Relaxed structures from a DFT study of trifluoroacetylacetone (enol) adsorbed on α-cristobalite SiO2(101) with 4.9 single silanols per nm²

They can include metastable forms and reference structures, such as a clean host or a free molecule. Learned potentials proposed many of the starting structures, and made any amorphous part.

A slab (C5F3H21O66Si32), relaxed in r2SCAN+rVV10 with the first 40 atoms held:
127
Lattice="12.8567 0 0 -2.0524 12.6918 0 0 0 29" pbc="T T F"
H 7.08 2.814 5
H 3.353 5.987 5
H -0.375 9.16 5
H 8.755 12.333 5
H 1.73 0.184 5.474
H 10.859 3.357 5.474
H 7.132 6.53 5.474
H 3.405 9.703 5.474
O 5.86 1.102 6.332
O 2.133 4.275 6.332
O 11.262 7.448 6.332
O 7.535 10.621 6.332
Si 6.589 2.542 6.355
Si 2.862 5.715 6.355
Si -0.866 8.888 6.355
Si 8.264 12.061 6.355
Si 2.254 0.294 6.843
O 9.267 0.518 6.773
Si 11.383 3.467 6.843
O 5.539 3.691 6.773
Si 7.656 6.64 6.843
O 1.812 6.864 6.773
Si 3.929 9.813 6.843
O 10.941 10.037 6.773
O 0 2.816 6.898
O 9.129 5.989 6.898
O 5.402 9.162 6.898
O 1.675 12.335 6.898
Si 5.232 0.017 7.345
O 2.383 1.84 7.29
Si 1.505 3.19 7.345
O 11.512 5.013 7.29
Si 10.634 6.363 7.345
O 7.785 8.186 7.29
Si 6.907 9.536 7.345
O 4.058 11.358 7.29
O 7.806 2.577 7.414
O 4.078 5.75 7.414
O 0.351 8.923 7.414
O 9.48 12.096 7.414
Si 5.375 4.894 7.844
Si 9.102 1.721 7.853
O 10.411 2.668 7.867
O 6.682 5.843 7.865
Si 1.652 8.065 7.852
O 2.953 9.023 7.862
Si 10.778 11.238 7.855
O -0.774 12.191 7.864
O 5.25 0.653 8.828
O 1.537 3.795 8.84
O 10.676 6.977 8.836
O 6.957 10.18 8.82
O 5.137 4.324 9.334
O 1.481 7.487 9.348
O 8.873 1.178 9.36
O 10.57 10.678 9.357
O 5.53 8.462 10.196
O 1.762 11.67 10.247
Si 4.594 0.395 10.276
O 0.12 2.122 10.295
Si 0.903 3.543 10.3
O 9.275 5.272 10.257
Si 10.046 6.698 10.293
Si 6.298 9.885 10.255
O 3.586 1.598 10.643
O -0.112 4.75 10.635
O 8.996 7.882 10.627
O 5.253 11.069 10.595
Si 5.683 4.509 10.842
Si 9.367 1.326 10.892
Si 1.969 7.694 10.88
Si 11.057 10.84 10.895
O 7.145 3.843 10.97
O 10.84 0.693 11.052
O 3.449 7.089 11.113
O -0.317 10.238 11.082
O 5.83 6.064 11.255
Si 4.999 7.445 11.349
O 2.078 9.26 11.26
O -1.717 12.392 11.342
O 5.775 0.389 11.388
Si 12.371 1.09 11.384
O 9.469 2.862 11.391
O 2.065 3.554 11.425
Si 8.657 4.267 11.366
O 11.205 6.721 11.417
O 7.452 9.896 11.387
Si 1.219 10.622 11.367
Si 5.021 12.188 11.736
O 8.347 0.492 11.842
Si 3.409 2.731 11.794
O 4.668 3.742 11.835
Si -0.317 5.877 11.789
O 0.93 6.909 11.828
Si 8.763 9.017 11.758
O 10.038 10.005 11.834
O 12.539 1.841 12.819
O 8.742 5.055 12.779
O 5.232 8.159 12.8
O 1.359 11.293 12.842
H 6.141 8.128 13.134
O -0.508 5.172 13.232
O 8.403 8.3 13.176
H 4.95 10.531 13.238
H 2.255 11.379 13.189
O 4.688 11.457 13.156
O 3.341 2.072 13.271
H -0.278 4.239 13.284
H 8.74 7.403 13.295
H 2.764 1.312 13.388
H 6.287 2.262 13.478
H 12.025 1.514 13.571
H 8.754 4.507 13.587
F 8.892 11.644 13.936
C 6.53 2.584 14.497
H 6.348 3.655 14.567
O 8.835 3.16 14.724
C 7.955 2.261 14.77
H 10.104 2.386 14.834
O 10.622 1.492 14.896
H 7.603 0.113 15.036
C 9.663 0.593 14.994
C 8.341 0.898 15.004
C 8.141 11.868 15.028
F 7.156 10.968 15.051
H 5.859 2.035 15.158
F 8.915 11.673 16.103

A slab (C5F3H21O66Si32), relaxed in r2SCAN+rVV10 with the first 40 atoms held:
127
Lattice="12.8567 0 0 -2.0524 12.6918 0 0 0 29" pbc="T T F"
H 7.08 2.814 5
H 3.353 5.987 5
H -0.375 9.16 5
H 8.755 12.333 5
H 1.73 0.184 5.474
H 10.859 3.357 5.474
H 7.132 6.53 5.474
H 3.405 9.703 5.474
O 5.86 1.102 6.332
O 2.133 4.275 6.332
O 11.262 7.448 6.332
O 7.535 10.621 6.332
Si 6.589 2.542 6.355
Si 2.862 5.715 6.355
Si -0.866 8.888 6.355
Si 8.264 12.061 6.355
Si 2.254 0.294 6.843
O 9.267 0.518 6.773
Si 11.383 3.467 6.843
O 5.539 3.691 6.773
Si 7.656 6.64 6.843
O 1.812 6.864 6.773
Si 3.929 9.813 6.843
O 10.941 10.037 6.773
O 0 2.816 6.898
O 9.129 5.989 6.898
O 5.402 9.162 6.898
O 1.675 12.335 6.898
Si 5.232 0.017 7.345
O 2.383 1.84 7.29
Si 1.505 3.19 7.345
O 11.512 5.013 7.29
Si 10.634 6.363 7.345
O 7.785 8.186 7.29
Si 6.907 9.536 7.345
O 4.058 11.358 7.29
O 7.806 2.577 7.414
O 4.078 5.75 7.414
O 0.351 8.923 7.414
O 9.48 12.096 7.414
Si 9.1 1.72 7.846
O 10.409 2.667 7.867
Si 5.379 4.891 7.851
O 6.679 5.85 7.862
Si 1.647 8.063 7.852
O 2.953 9.016 7.865
Si 10.781 11.24 7.857
O -0.773 12.192 7.864
O 5.258 0.65 8.826
O 1.563 3.821 8.827
O 10.678 7.006 8.821
O 6.918 10.16 8.837
O 8.844 1.151 9.334
O 5.206 4.301 9.343
O 1.42 7.488 9.344
O 10.6 10.697 9.373
O 0.14 2.137 10.231
O 9.238 5.314 10.211
Si 4.609 0.391 10.274
Si 0.92 3.556 10.278
Si 10.02 6.731 10.261
O 5.482 8.51 10.285
Si 6.274 9.919 10.297
O 1.786 11.655 10.255
O 3.584 1.585 10.624
O -0.119 4.751 10.601
O 9.001 7.935 10.605
O 5.281 11.134 10.667
Si 9.399 1.338 10.838
O 10.865 0.681 10.94
Si 5.692 4.514 10.874
Si 1.929 7.661 10.872
Si 11.069 10.89 10.913
O 3.401 7.031 11.034
O 7.17 3.908 11.113
O 9.55 2.896 11.243
O 5.806 6.082 11.239
O -0.311 10.292 11.162
Si 12.367 1.135 11.332
O 2.047 9.222 11.273
O 5.776 0.412 11.392
O 2.066 3.567 11.416
Si 8.717 4.276 11.351
O 11.176 6.734 11.391
Si 4.926 7.431 11.367
O 7.455 9.915 11.411
Si 1.252 10.619 11.385
O -1.704 12.44 11.365
Si 3.396 2.713 11.781
O 4.651 3.733 11.823
Si -0.362 5.863 11.751
O 0.898 6.873 11.842
Si 8.776 9.05 11.755
Si 5.054 12.281 11.791
O 8.396 0.569 11.851
O 10.034 10.068 11.856
O 12.432 1.937 12.744
O 8.948 4.974 12.81
O 4.998 8.041 12.863
O 1.481 11.291 12.858
H 9.857 4.942 13.14
O 3.204 2.004 13.224
H -0.394 4.206 13.239
O -0.708 5.117 13.157
H 8.689 7.372 13.236
O 8.497 8.317 13.183
H 2.378 11.23 13.212
O 4.716 11.66 13.249
H 3.358 1.055 13.262
H 5.86 8.144 13.277
H 12.058 1.407 13.476
H 5.436 11.329 13.799
H -0.941 11.124 14.089
O 11.344 0.011 14.286
H 1.013 0.186 14.352
H 7.884 12.14 14.44
C -1.354 11.908 14.731
O 7.251 11.403 14.773
C 10.019 11.792 14.76
F 6.284 8.96 15.225
C 8.058 10.512 15.307
C 9.41 10.627 15.334
H -0.943 11.739 15.728
H 10.013 9.84 15.757
C 7.319 9.37 15.973
F 8.113 8.328 16.211
F 6.817 9.788 17.148

A slab (C5F3H21O66Si32), relaxed in r2SCAN+rVV10 with the first 40 atoms held:
127
Lattice="12.8567 0 0 -2.0524 12.6918 0 0 0 29" pbc="T T F"
H 7.08 2.814 5
H 3.353 5.987 5
H -0.375 9.16 5
H 8.755 12.333 5
H 1.73 0.184 5.474
H 10.859 3.357 5.474
H 7.132 6.53 5.474
H 3.405 9.703 5.474
O 5.86 1.102 6.332
O 2.133 4.275 6.332
O 11.262 7.448 6.332
O 7.535 10.621 6.332
Si 6.589 2.542 6.355
Si 2.862 5.715 6.355
Si -0.866 8.888 6.355
Si 8.264 12.061 6.355
Si 2.254 0.294 6.843
O 9.267 0.518 6.773
Si 11.383 3.467 6.843
O 5.539 3.691 6.773
Si 7.656 6.64 6.843
O 1.812 6.864 6.773
Si 3.929 9.813 6.843
O 10.941 10.037 6.773
O 0 2.816 6.898
O 9.129 5.989 6.898
O 5.402 9.162 6.898
O 1.675 12.335 6.898
Si 5.232 0.017 7.345
O 2.383 1.84 7.29
Si 1.505 3.19 7.345
O 11.512 5.013 7.29
Si 10.634 6.363 7.345
O 7.785 8.186 7.29
Si 6.907 9.536 7.345
O 4.058 11.358 7.29
O 7.806 2.577 7.414
O 4.078 5.75 7.414
O 0.351 8.923 7.414
O 9.48 12.096 7.414
Si 5.375 4.894 7.844
Si 9.102 1.721 7.853
O 10.411 2.668 7.867
O 6.682 5.843 7.865
Si 1.652 8.065 7.852
O 2.953 9.023 7.862
Si 10.778 11.238 7.855
O -0.774 12.191 7.864
O 5.25 0.652 8.829
O 1.538 3.796 8.84
O 10.676 6.977 8.836
O 6.958 10.18 8.82
O 5.138 4.325 9.334
O 1.481 7.487 9.348
O 8.875 1.176 9.359
O 10.569 10.677 9.356
O 5.533 8.46 10.194
O 1.764 11.669 10.249
Si 4.596 0.393 10.278
O 0.124 2.12 10.294
Si 0.905 3.542 10.299
O 9.276 5.271 10.258
Si 10.047 6.698 10.293
Si 6.299 9.884 10.254
O 3.589 1.596 10.646
O -0.112 4.747 10.637
O 8.996 7.881 10.628
O 5.254 11.067 10.595
Si 5.684 4.509 10.842
Si 9.37 1.324 10.891
Si 1.97 7.692 10.88
Si 11.058 10.838 10.893
O 7.147 3.843 10.969
O 10.843 0.693 11.053
O 3.451 7.088 11.11
O -0.316 10.235 11.077
O 5.832 6.063 11.256
Si 5 7.445 11.348
O 2.079 9.259 11.261
O -1.715 12.389 11.342
O 5.778 0.387 11.388
Si 12.375 1.089 11.384
O 9.47 2.861 11.391
O 2.068 3.554 11.423
Si 8.658 4.265 11.365
O 11.206 6.721 11.417
O 7.453 9.896 11.387
Si 1.219 10.62 11.367
Si 5.024 12.186 11.736
O 8.35 0.491 11.841
Si 3.411 2.732 11.796
O 4.672 3.741 11.836
Si -0.316 5.876 11.789
O 0.932 6.907 11.827
Si 8.764 9.017 11.758
O 10.04 10.004 11.833
O 12.547 1.84 12.817
O 8.743 5.05 12.781
O 5.231 8.162 12.798
O 1.354 11.289 12.843
H 6.139 8.13 13.133
O -0.509 5.173 13.232
O 8.404 8.3 13.176
H 4.948 10.525 13.232
H 2.248 11.38 13.192
O 4.696 11.454 13.156
O 3.34 2.076 13.274
H -0.276 4.239 13.286
H 8.742 7.403 13.296
H 2.747 1.33 13.396
H 6.352 2.289 13.426
H 12.039 1.513 13.573
H 8.766 4.5 13.587
F 8.957 11.656 13.954
C 6.562 2.567 14.466
H 6.365 3.631 14.576
O 8.86 3.153 14.725
C 7.984 2.248 14.758
H 10.129 2.388 14.848
O 10.653 1.496 14.914
H 7.642 0.098 15.015
C 9.699 0.591 14.999
C 8.375 0.887 14.994
F 7.204 10.964 15.032
C 8.184 11.869 15.034
H 5.879 1.982 15.082
F 8.94 11.67 16.121

A slab (C5F3H21O66Si32), relaxed in r2SCAN+rVV10 with the first 40 atoms held:
127
Lattice="12.8567 0 0 -2.0524 12.6918 0 0 0 29" pbc="T T F"
H 7.08 2.814 5
H 3.353 5.987 5
H -0.375 9.16 5
H 8.755 12.333 5
H 1.73 0.184 5.474
H 10.859 3.357 5.474
H 7.132 6.53 5.474
H 3.405 9.703 5.474
O 5.86 1.102 6.332
O 2.133 4.275 6.332
O 11.262 7.448 6.332
O 7.535 10.621 6.332
Si 6.589 2.542 6.355
Si 2.862 5.715 6.355
Si -0.866 8.888 6.355
Si 8.264 12.061 6.355
Si 2.254 0.294 6.843
O 9.267 0.518 6.773
Si 11.383 3.467 6.843
O 5.539 3.691 6.773
Si 7.656 6.64 6.843
O 1.812 6.864 6.773
Si 3.929 9.813 6.843
O 10.941 10.037 6.773
O 0 2.816 6.898
O 9.129 5.989 6.898
O 5.402 9.162 6.898
O 1.675 12.335 6.898
Si 5.232 0.017 7.345
O 2.383 1.84 7.29
Si 1.505 3.19 7.345
O 11.512 5.013 7.29
Si 10.634 6.363 7.345
O 7.785 8.186 7.29
Si 6.907 9.536 7.345
O 4.058 11.358 7.29
O 7.806 2.577 7.414
O 4.078 5.75 7.414
O 0.351 8.923 7.414
O 9.48 12.096 7.414
Si 9.1 1.72 7.846
O 10.409 2.667 7.867
Si 5.379 4.891 7.851
O 6.679 5.85 7.862
Si 1.647 8.063 7.852
O 2.953 9.016 7.865
Si 10.781 11.24 7.857
O -0.773 12.193 7.864
O 5.257 0.65 8.826
O 1.563 3.822 8.827
O 10.677 7.007 8.821
O 6.917 10.161 8.838
O 8.844 1.151 9.334
O 5.206 4.301 9.342
O 1.417 7.488 9.343
O 10.602 10.697 9.373
O 0.138 2.139 10.23
O 9.234 5.317 10.212
Si 4.607 0.394 10.274
Si 0.918 3.558 10.278
Si 10.018 6.734 10.261
O 5.477 8.514 10.286
Si 6.272 9.921 10.298
O 1.784 11.658 10.258
O 3.583 1.589 10.623
O -0.12 4.754 10.599
O 9.001 7.94 10.604
O 5.28 11.139 10.667
Si 9.398 1.341 10.839
O 10.864 0.684 10.942
Si 5.691 4.516 10.873
Si 1.927 7.661 10.871
Si 11.068 10.892 10.914
O 3.398 7.029 11.029
O 7.168 3.91 11.116
O 9.549 2.899 11.241
O 5.805 6.085 11.234
O -0.312 10.294 11.167
Si 12.367 1.138 11.332
O 2.045 9.223 11.271
O 5.775 0.417 11.391
O 2.063 3.568 11.416
Si 8.716 4.279 11.351
O 11.174 6.735 11.391
Si 4.922 7.431 11.364
O 7.452 9.917 11.412
Si 1.251 10.62 11.387
O -1.705 12.442 11.364
Si 3.394 2.715 11.781
O 4.648 3.737 11.823
Si -0.364 5.865 11.751
O 0.896 6.875 11.842
Si 8.774 9.053 11.755
Si 5.053 12.286 11.791
O 8.395 0.573 11.852
O 10.031 10.072 11.857
O 12.435 1.94 12.744
O 8.949 4.975 12.811
O 4.99 8.037 12.862
O 1.483 11.29 12.86
H 9.859 4.944 13.139
O 3.207 2.007 13.224
H -0.395 4.207 13.238
O -0.71 5.117 13.155
H 8.69 7.374 13.235
O 8.494 8.318 13.182
H 2.382 11.23 13.213
O 4.714 11.665 13.249
H 3.356 1.057 13.261
H 5.85 8.147 13.277
H 12.064 1.412 13.479
H 5.437 11.365 13.813
H -0.971 11.088 14.094
O 11.343 0.032 14.302
H 1.014 0.155 14.339
H 7.87 12.185 14.458
C -1.368 11.886 14.729
O 7.227 11.456 14.79
C 10.003 11.797 14.765
F 6.236 9.015 15.209
C 8.023 10.549 15.315
C 9.377 10.638 15.333
H 9.967 9.837 15.748
H -0.957 11.721 15.727
C 7.266 9.413 15.971
F 8.046 8.363 16.217
F 6.753 9.835 17.14
